Relaxed structures: VAl12

In VAl12, every Al atom was replaced by Ga or Cd. Each began in the structure of VAl12, and the atoms and the lattice relaxed within its symmetry.

VAl12 (Im-3), relaxed in PBEsol (VASP):
{"group": "Im-3", "cell": {"a": 7.52}, "sites": [["Al", "24g", 0, 0.3059, 0.1845], ["V", "2a", 0, 0, 0]]}

VGa12 (Im-3), spin-polarized, relaxed in r2SCAN (GPAW) (doubtful):
{"group": "Im-3", "cell": {"a": 7.589}, "sites": [["Ga", "24g", 0, 0.3072, 0.1913], ["V", "2a", 0, 0, 0]]}

VCd12 (Im-3), spin-polarized, relaxed in r2SCAN (GPAW):
{"group": "Im-3", "cell": {"a": 8.246}, "sites": [["Cd", "24g", 0, 0.3105, 0.1838], ["V", "2a", 0, 0, 0]]}
